Relaxed surfaces of TaMnMg4N6 (C2/m)

Miller indices refer to the conventional cell with roughly a = 5.2 Å, b = 9.1 Å, c = 10.6 Å, beta = 109.3°. A slab's termination, or an adsorbate's site, needn't be the most stable one. Unless it was free, the lattice is the bulk crystal's, which may come from another functional.

A (132) slab (40 Mg, 10 Mn, 60 N and 10 Ta atoms, net moment 24 μB), relaxed in r2SCAN:
120
Lattice="9.1219 0 0 3.0745 12.1779 0 0 0 23.7473" pbc="T T F"
N 8.374 5.101 7.075
N 2.304 0.645 7.419
N 11.534 9.971 7.424
Mg 0.851 2.274 7.543
Mg 3.773 2.341 7.534
Mg 6.792 2.294 7.496
N 2.225 3.915 7.512
N 5.409 3.93 7.477
N 8.369 3.868 7.498
N 8.301 9.868 7.472
N 5.335 9.996 7.497
Mg 9.916 11.381 7.491
N 5.25 0.715 7.575
N 8.444 0.756 7.602
Mg 3.814 5.362 7.612
N 2.123 6.78 7.621
N 5.494 6.778 7.621
Mg 3.818 8.352 7.588
Mg 10.033 8.57 7.632
Ta 6.92 11.389 7.644
Mg 6.728 8.483 7.68
Ta 3.821 11.34 7.651
Mn 6.529 5.301 7.765
Mn 10.217 5.308 7.762
N 6.802 5.406 9.575
N 9.949 5.427 9.56
N 3.798 11.421 9.615
N 6.921 11.454 9.592
Mg 2.285 0.781 9.685
Ta 5.309 0.822 9.725
Ta 8.289 0.777 9.656
N 6.838 2.216 9.676
Mg 2.349 3.867 9.719
Mg 5.284 3.892 9.749
Mg 8.362 3.883 9.732
N 3.821 8.21 9.701
Mg 8.415 9.799 9.736
N 9.923 11.545 9.716
N 0.708 2.278 9.777
N 3.871 2.276 9.761
N 3.811 5.523 9.754
Mn 2.33 6.905 9.802
Mn 5.292 6.905 9.826
N 6.766 8.298 9.82
N 9.992 8.322 9.79
Mg 5.334 9.827 9.815
Mg 11.417 9.844 9.785
Mg 8.384 6.91 9.862
N 5.253 0.755 11.796
N 8.424 0.792 11.784
Ta 0.771 2.237 11.798
N 2.21 6.906 11.77
N 5.425 6.914 11.765
N 8.38 9.752 11.826
N 2.274 0.849 11.87
Ta 3.794 2.326 11.949
Mg 6.844 2.282 11.874
N 2.292 3.714 11.877
Mg 3.797 5.406 11.854
Mg 6.867 5.382 11.866
Mg 9.895 5.397 11.868
N 8.382 6.989 11.921
Mg 3.82 8.371 11.874
Mn 6.883 8.363 11.868
Mn 9.879 8.378 11.879
Mg 3.843 11.335 11.893
Mg 6.867 11.344 11.879
Mg 9.895 11.359 11.882
N 5.263 3.771 11.963
N 8.435 3.809 11.951
N 5.43 9.835 11.977
N 11.337 9.828 11.982
Mg 2.306 6.914 13.932
N 9.996 8.443 13.928
Mn 5.31 9.836 13.945
Mg 8.378 9.832 13.885
Mn 11.47 9.837 13.921
Mg 2.216 0.696 14.028
Mg 5.325 0.681 14.015
Mg 8.403 0.672 13.998
N 0.694 2.288 13.987
N 3.858 2.285 13.97
Ta 8.379 3.742 14.023
N 6.839 5.197 14.031
Mg 5.344 6.898 13.962
Mg 8.347 6.942 14.012
N 6.77 8.42 13.958
N 3.819 8.531 14.047
N 3.829 11.218 13.993
N 6.85 2.348 14.071
Mg 2.281 3.782 14.062
Ta 5.398 3.787 14.091
N 3.842 5.321 14.132
N 9.841 5.287 14.155
N 6.813 11.314 14.187
N 9.96 11.335 14.172
Mn 6.545 11.433 15.985
Mn 10.233 11.44 15.982
N 5.243 3.807 16.145
Ta 3.819 5.401 16.097
Ta 9.842 5.353 16.103
Mg 6.729 8.171 16.116
Mg 10.034 8.258 16.067
N 5.517 9.961 16.127
N 11.267 9.964 16.126
Mg 3.826 11.38 16.136
N 2.341 0.648 16.235
N 5.318 0.696 16.249
Mg 0.792 2.222 16.213
Mg 3.714 2.29 16.204
N 8.437 3.849 16.172
Mg 3.822 8.39 16.159
N 8.278 0.634 16.271
Mg 6.896 2.269 16.251
N 2.261 3.918 16.329
Mg 6.846 5.361 16.256
N 2.305 6.746 16.25
N 5.228 6.77 16.324
N 8.461 6.874 16.275
N 8.388 11.64 16.672

A (10-2) slab (40 Mg, 10 Mn, 60 N and 10 Ta atoms, net moment 20.4 μB), relaxed in r2SCAN with the first 48 atoms held:
120
Lattice="9.1174 0 0 0 12.15 0 0 0 25.672" pbc="T T F"
N 2.936 1.457 11.759
N 6.181 1.457 11.759
Mg 4.559 3.003 11.85
N 2.978 7.58 11.818
N 6.14 7.58 11.818
Mn 1.53 0.015 11.886
Mg 4.559 0.015 11.886
Mn 7.587 0.015 11.886
N 0 1.377 11.908
Mg 1.489 3.001 11.854
Mg 7.628 3.001 11.854
N 0 4.642 11.85
Ta 1.528 6.09 11.886
Mg 4.559 6.09 11.886
Ta 7.59 6.09 11.886
N 0 7.539 11.921
Mg 1.489 9.18 11.918
Mg 4.559 9.178 11.922
Mg 7.628 9.18 11.918
N 0 10.804 11.863
N 2.978 4.601 11.953
N 6.14 4.601 11.953
N 2.936 10.724 12.013
N 6.181 10.724 12.013
N 1.622 12.092 13.913
N 7.495 12.092 13.913
Mg 0 1.488 14.004
Mg 3.07 1.486 14.008
Mg 6.048 1.486 14.008
N 4.559 3.127 14.005
Mg 0 4.576 14.04
Ta 3.031 4.576 14.04
Ta 6.086 4.576 14.04
N 1.581 6.065 13.973
N 7.536 6.065 13.973
N 4.559 9.289 14.017
Mg 0 10.651 14.04
Mn 3.028 10.651 14.04
Mn 6.089 10.651 14.04
N 1.581 3.086 14.107
N 7.536 3.086 14.107
N 4.559 6.024 14.076
Mg 0 7.663 14.076
Mg 3.07 7.665 14.072
Mg 6.048 7.665 14.072
N 4.559 12.012 14.063
N 1.622 9.209 14.167
N 7.495 9.209 14.167
N 0 3.7 7.436
N 0 7.657 7.401
N 2.982 10.542 7.421
N 6.135 10.542 7.422
Mg 4.559 6.034 7.546
Mg 1.552 6.127 7.549
Mg 7.566 6.127 7.549
Mg 4.559 9.127 7.499
N 0 10.596 7.507
N 2.755 1.665 7.581
N 6.366 1.666 7.58
Mg 4.56 2.976 7.625
N 2.908 4.481 7.555
N 6.211 4.481 7.555
N 2.983 7.632 7.609
N 6.134 7.632 7.608
Ta 1.573 9.173 7.644
Ta 7.545 9.172 7.644
Mg 4.558 12.001 7.552
Mg 1.64 12.057 7.675
Mg 7.479 12.056 7.674
Mn 1.761 3.159 7.817
Mn 7.358 3.159 7.818
N 4.56 0.164 9.643
N 1.592 2.977 9.617
N 7.527 2.976 9.617
N 1.568 9.094 9.592
N 7.549 9.094 9.593
N 4.559 2.884 9.747
Mg 0 4.491 9.704
N 4.559 6.158 9.69
Mg 0 7.588 9.699
Ta 3.058 7.587 9.731
Ta 6.059 7.587 9.732
N 1.609 0.086 9.792
N 7.508 0.084 9.794
Mn 3.049 1.49 9.805
Mn 6.069 1.489 9.806
Mg 3.098 4.501 9.762
Mg 6.02 4.5 9.762
N 1.565 6.109 9.778
N 7.552 6.109 9.778
N 4.559 9.024 9.764
Mg 3.072 10.712 9.817
Mg 6.045 10.711 9.81
Mg 0.001 10.768 9.79
Mg 0 1.482 9.875
Mn 7.365 8.919 15.984
Mn 1.752 9.014 16.001
Mg 1.653 0.117 16.068
Mg 7.481 0.12 16.074
Ta 1.565 3.015 16.099
Ta 7.546 3.009 16.101
N 2.96 4.538 16.149
Mg 4.521 0.113 16.213
N 0.001 1.571 16.222
Mg 4.558 3.038 16.241
N 6.161 4.539 16.153
Mg 1.514 6.102 16.233
Mg 4.543 6.147 16.211
Mg 7.626 6.089 16.224
N 6.172 7.672 16.23
N 9.052 8.144 16.231
Mg 4.552 9.189 16.159
N 6.44 10.483 16.207
N 2.853 10.557 16.156
N 2.97 1.645 16.322
N 6.144 1.634 16.319
N 0.002 4.487 16.343
N 2.935 7.687 16.275
N 4.607 11.942 18.558
N 4.637 11.822 19.645

A (132) slab (32 Mg, 8 Mn, 48 N and 8 Ta atoms, net moment 20 μB), relaxed in r2SCAN with the first 24 atoms held:
96
Lattice="9.1219 0 0 3.0745 12.1779 0 0 0 23.478" pbc="T T F"
N 6.761 5.39 11.747
N 9.998 5.404 11.731
N 6.844 2.19 11.835
Mg 2.301 3.839 11.799
Mg 5.331 3.856 11.822
Mg 8.352 3.869 11.842
N 3.822 8.192 11.84
N 3.771 11.427 11.808
N 6.936 11.448 11.794
Mg 2.281 0.761 11.858
Ta 5.326 0.757 11.852
Ta 8.358 0.765 11.864
N 0.701 2.251 11.922
N 3.866 2.272 11.908
N 3.815 5.507 11.876
Mn 2.304 6.844 11.85
Mg 8.379 6.85 11.858
Mn 5.333 6.855 11.866
Mg 8.407 9.83 11.873
Mg 11.428 9.843 11.893
Mg 5.336 9.86 11.916
N 9.915 11.509 11.881
N 6.76 8.295 11.985
N 9.998 8.309 11.969
N 3.805 3.712 7.288
N 6.96 8.464 7.436
N 9.958 11.298 7.428
Mg 2.161 0.651 7.47
Mg 5.494 0.665 7.528
N 0.951 2.383 7.488
N 6.69 2.392 7.522
N 3.74 8.341 7.47
N 9.884 8.484 7.472
Mg 5.354 9.856 7.49
N 6.96 11.464 7.549
Mg 8.346 0.803 7.552
Mg 8.367 3.849 7.603
N 10.068 5.25 7.607
N 6.651 5.282 7.641
Mg 8.371 6.828 7.586
Mg 2.167 6.944 7.648
Mg 5.459 7.044 7.61
Ta 8.372 9.82 7.645
Ta 11.481 9.848 7.647
N 3.755 11.351 7.566
Mn 2.044 3.795 7.763
Mn 5.567 3.811 7.776
N 2.281 0.694 9.646
N 2.228 3.859 9.604
N 5.389 3.896 9.598
N 8.356 9.911 9.61
N 11.483 9.926 9.597
N 5.235 0.776 9.746
Mg 0.73 2.369 9.692
Mg 3.803 2.411 9.714
Mg 6.888 2.357 9.701
N 8.367 3.993 9.726
N 8.382 6.702 9.684
Mg 3.835 8.254 9.746
N 5.365 10.029 9.713
Ta 3.863 11.419 9.739
Mg 9.925 11.437 9.693
Ta 6.84 11.482 9.7
N 8.443 0.753 9.752
Mg 3.809 5.374 9.822
Mn 6.891 5.379 9.777
Mn 9.862 5.378 9.791
N 2.208 6.782 9.774
N 5.438 6.814 9.827
Mg 6.863 8.329 9.778
Mg 9.892 8.285 9.793
Mn 9.98 8.373 13.83
Mn 7.064 8.482 13.819
N 5.23 0.794 13.948
N 8.446 0.808 13.939
Ta 0.742 2.346 13.907
Ta 3.842 2.353 13.917
N 2.154 6.926 13.889
N 2.278 3.707 14.043
Mg 6.92 5.184 13.968
Mg 3.669 5.304 13.975
Mg 9.85 5.383 13.962
N 8.284 7.053 14.028
Mg 3.679 8.477 13.991
N 8.335 9.714 13.977
Mg 9.884 11.372 14.045
N 2.276 0.893 14.133
Mg 6.846 2.319 14.058
N 5.23 3.757 14.116
N 8.455 3.761 14.084
N 5.422 9.782 14.057
N 11.212 9.788 14.089
Mg 3.864 11.37 14.08
Mg 6.794 11.386 14.06
N 5.252 6.778 14.284
N 5.784 7.553 15.044

A (132) slab with Cl added as an adsorbate (1 Cl, 32 Mg, 8 Mn, 48 N and 8 Ta atoms, net moment 21 μB), relaxed in r2SCAN with the first 47 atoms held:
97
Lattice="9.1219 0 0 3.0745 12.1779 0 0 0 23.478" pbc="T T F"
N 3.805 3.712 6.038
Mg 2.161 0.651 6.22
N 0.951 2.383 6.238
N 3.74 8.341 6.22
N 6.96 8.464 6.186
N 9.884 8.484 6.222
Mg 5.354 9.856 6.24
N 9.958 11.298 6.178
Mg 5.494 0.665 6.278
Mg 8.346 0.803 6.302
N 6.69 2.392 6.272
Mg 8.371 6.828 6.336
N 3.755 11.351 6.316
N 6.96 11.464 6.299
Mg 8.367 3.849 6.353
N 10.068 5.25 6.357
N 6.651 5.282 6.391
Mg 2.167 6.944 6.398
Mg 5.459 7.044 6.36
Ta 8.372 9.82 6.395
Ta 11.481 9.848 6.397
Mn 2.044 3.795 6.513
Mn 5.567 3.811 6.526
N 5.389 3.896 8.348
N 11.483 9.926 8.347
N 2.281 0.694 8.396
Mg 0.73 2.369 8.442
N 2.228 3.859 8.354
N 8.382 6.702 8.434
N 8.356 9.911 8.36
Mg 9.925 11.437 8.443
N 5.235 0.776 8.496
N 8.443 0.753 8.502
Mg 3.803 2.411 8.464
Mg 6.888 2.357 8.451
N 8.367 3.993 8.476
Mn 6.891 5.379 8.527
Mn 9.862 5.378 8.541
N 2.208 6.782 8.524
Mg 3.835 8.254 8.496
Mg 6.863 8.329 8.528
Mg 9.892 8.285 8.543
N 5.365 10.029 8.463
Ta 3.863 11.419 8.489
Ta 6.84 11.482 8.45
Mg 3.809 5.374 8.572
N 5.438 6.814 8.577
N 9.976 5.407 10.533
Mg 8.372 6.813 10.53
N 3.769 11.412 10.518
N 6.945 11.444 10.504
Ta 5.348 0.718 10.638
Ta 8.314 0.75 10.637
N 6.845 2.156 10.591
Mg 2.303 3.907 10.576
Mg 5.352 3.896 10.632
Mg 8.353 3.914 10.606
N 6.789 5.398 10.558
Mn 2.34 6.831 10.612
Mn 5.331 6.845 10.621
N 3.823 8.211 10.583
Mg 5.288 9.842 10.583
Mg 8.392 9.805 10.641
Mg 11.459 9.804 10.618
N 9.905 11.491 10.62
Mg 2.283 0.754 10.658
N 0.729 2.24 10.711
N 3.848 2.293 10.71
N 3.825 5.491 10.689
N 6.792 8.313 10.718
N 9.954 8.301 10.736
Mn 6.635 8.581 12.534
N 2.189 6.948 12.637
Mn 10.107 8.463 12.593
N 5.253 0.745 12.709
N 8.438 0.762 12.699
Ta 0.721 2.33 12.668
Ta 3.822 2.355 12.686
N 5.571 7.009 12.673
Mg 3.818 8.338 12.706
N 5.415 9.836 12.732
Mg 6.844 2.303 12.831
N 8.452 3.716 12.816
Mg 6.793 5.197 12.833
Mg 9.994 5.263 12.777
Mg 3.823 5.376 12.806
N 8.296 9.498 12.769
N 11.308 9.791 12.814
Mg 3.863 11.371 12.768
Mg 6.832 11.406 12.795
Mg 9.898 11.352 12.819
N 2.291 0.844 12.893
N 2.296 3.687 12.851
N 5.242 3.719 12.921
Cl 8.46 6.636 14.088
N 3.767 5.59 15.174
N 3.76 5.693 16.263

A (132) slab with Cl added as an adsorbate (1 Cl, 32 Mg, 8 Mn, 48 N and 8 Ta atoms, net moment 19 μB), relaxed in r2SCAN with the first 49 atoms held:
97
Lattice="9.1219 0 0 3.0745 12.1779 0 0 0 23.478" pbc="T T F"
N 5.784 7.553 7.184
N 5.252 6.778 7.944
N 2.276 0.893 8.095
N 5.23 3.757 8.112
N 8.455 3.761 8.144
N 11.212 9.788 8.139
Mg 3.864 11.37 8.148
Mg 6.846 2.319 8.17
N 2.278 3.707 8.185
N 8.284 7.053 8.2
Mg 3.679 8.477 8.237
N 5.422 9.782 8.171
Mg 6.794 11.386 8.168
Mg 9.884 11.372 8.183
N 5.23 0.794 8.28
N 8.446 0.808 8.289
Ta 0.742 2.346 8.321
Ta 3.842 2.353 8.311
Mg 6.92 5.184 8.26
Mg 3.669 5.304 8.253
Mg 9.85 5.383 8.266
N 2.154 6.926 8.339
N 8.335 9.714 8.251
Mn 9.98 8.373 8.398
Mn 7.064 8.482 8.409
N 6.76 8.295 10.243
N 0.701 2.251 10.306
N 3.866 2.272 10.32
N 9.998 8.309 10.259
Mg 11.428 9.843 10.334
Mg 5.336 9.86 10.312
N 9.915 11.509 10.347
Mg 2.281 0.761 10.37
Ta 5.326 0.757 10.376
Ta 8.358 0.765 10.364
N 6.844 2.19 10.393
Mg 2.301 3.839 10.429
Mg 5.331 3.856 10.406
Mg 8.352 3.869 10.386
N 3.815 5.507 10.352
Mn 2.304 6.844 10.378
Mg 8.379 6.85 10.37
Mn 5.333 6.855 10.362
N 3.822 8.192 10.388
Mg 8.407 9.83 10.354
N 3.771 11.427 10.42
N 6.936 11.448 10.434
N 6.761 5.39 10.481
N 9.998 5.404 10.497
Mg 3.809 5.371 12.421
Mn 6.901 5.387 12.438
Mn 9.858 5.389 12.423
N 2.21 6.786 12.435
N 5.44 6.813 12.384
Mg 9.904 8.302 12.439
N 5.225 0.785 12.473
N 8.431 0.768 12.491
Mg 6.864 2.334 12.541
Mg 0.735 2.361 12.542
Mg 3.792 2.388 12.495
N 8.364 3.995 12.496
N 8.384 6.698 12.528
Mg 3.842 8.272 12.484
Mg 6.857 8.342 12.451
N 5.348 10.026 12.503
Ta 3.899 11.426 12.52
N 2.283 0.707 12.607
N 2.225 3.864 12.612
N 5.385 3.891 12.629
N 8.374 9.895 12.592
N 11.481 9.935 12.643
Ta 6.87 11.512 12.583
Mg 9.916 11.457 12.563
Mn 5.565 3.86 14.447
Mn 2.04 3.862 14.451
Mg 8.362 3.867 14.603
N 6.671 5.29 14.551
N 10.045 5.279 14.578
Mg 8.392 6.838 14.631
Mg 2.196 6.938 14.576
Mg 5.456 7.03 14.619
Ta 8.367 9.797 14.561
Ta 11.477 9.839 14.587
N 6.973 11.322 14.599
Mg 8.312 0.745 14.665
N 6.616 2.429 14.729
N 1.017 2.458 14.745
N 3.755 8.337 14.747
N 9.911 8.463 14.738
Mg 5.36 9.827 14.725
N 3.764 11.359 14.679
N 6.973 8.42 14.769
N 9.944 11.292 14.843
N 3.783 4.033 14.872
Mg 2.215 0.653 14.975
Mg 5.41 0.639 15.067
Cl 3.76 1.286 16.746

A (132) slab (32 Mg, 8 Mn, 48 N and 8 Ta atoms, net moment 22 μB), relaxed in r2SCAN with the first 47 atoms held:
96
Lattice="9.1219 0 0 3.0745 12.1779 0 0 0 23.478" pbc="T T F"
N 3.805 3.712 6.038
Mg 2.161 0.651 6.22
N 0.951 2.383 6.238
N 3.74 8.341 6.22
N 6.96 8.464 6.186
N 9.884 8.484 6.222
Mg 5.354 9.856 6.24
N 9.958 11.298 6.178
Mg 5.494 0.665 6.278
Mg 8.346 0.803 6.302
N 6.69 2.392 6.272
Mg 8.371 6.828 6.336
N 3.755 11.351 6.316
N 6.96 11.464 6.299
Mg 8.367 3.849 6.353
N 10.068 5.25 6.357
N 6.651 5.282 6.391
Mg 2.167 6.944 6.398
Mg 5.459 7.044 6.36
Ta 8.372 9.82 6.395
Ta 11.481 9.848 6.397
Mn 2.044 3.795 6.513
Mn 5.567 3.811 6.526
N 5.389 3.896 8.348
N 11.483 9.926 8.347
N 2.281 0.694 8.396
Mg 0.73 2.369 8.442
N 2.228 3.859 8.354
N 8.382 6.702 8.434
N 8.356 9.911 8.36
Mg 9.925 11.437 8.443
N 5.235 0.776 8.496
N 8.443 0.753 8.502
Mg 3.803 2.411 8.464
Mg 6.888 2.357 8.451
N 8.367 3.993 8.476
Mn 6.891 5.379 8.527
Mn 9.862 5.378 8.541
N 2.208 6.782 8.524
Mg 3.835 8.254 8.496
Mg 6.863 8.329 8.528
Mg 9.892 8.285 8.543
N 5.365 10.029 8.463
Ta 3.863 11.419 8.489
Ta 6.84 11.482 8.45
Mg 3.809 5.374 8.572
N 5.438 6.814 8.577
Mg 2.312 3.908 10.55
N 9.978 5.414 10.531
Mg 8.372 6.824 10.514
N 3.769 11.429 10.524
N 6.946 11.439 10.517
Ta 5.343 0.71 10.638
Ta 8.31 0.76 10.628
N 6.84 2.162 10.599
Mg 5.339 3.887 10.583
Mg 8.354 3.929 10.594
N 6.785 5.391 10.557
Mn 2.334 6.838 10.599
Mn 5.327 6.839 10.611
N 3.825 8.205 10.597
Mg 5.298 9.835 10.609
Mg 11.479 9.811 10.608
N 9.908 11.5 10.627
Mg 2.276 0.757 10.651
N 0.72 2.257 10.726
N 3.843 2.288 10.705
N 3.817 5.487 10.683
N 6.8 8.3 10.725
N 9.973 8.315 10.708
Mg 8.393 9.793 10.65
Mn 6.652 8.538 12.556
Mn 10.122 8.534 12.553
N 5.235 0.736 12.718
N 8.426 0.81 12.715
Ta 0.729 2.325 12.677
Ta 3.823 2.368 12.677
Mg 6.726 5.158 12.72
Mg 10.044 5.241 12.675
N 2.115 6.959 12.695
N 5.57 6.963 12.715
Mg 3.827 8.352 12.728
Mg 6.843 2.317 12.835
N 2.306 3.695 12.843
Mg 3.83 5.403 12.797
N 8.393 9.385 12.812
N 5.421 9.845 12.77
N 11.35 9.832 12.804
Mg 3.848 11.356 12.776
Mg 6.785 11.426 12.802
Mg 9.913 11.368 12.826
N 2.255 0.877 12.897
N 5.239 3.711 12.907
N 8.466 3.83 12.869
N 3.77 5.553 15.176
N 3.758 5.645 16.266
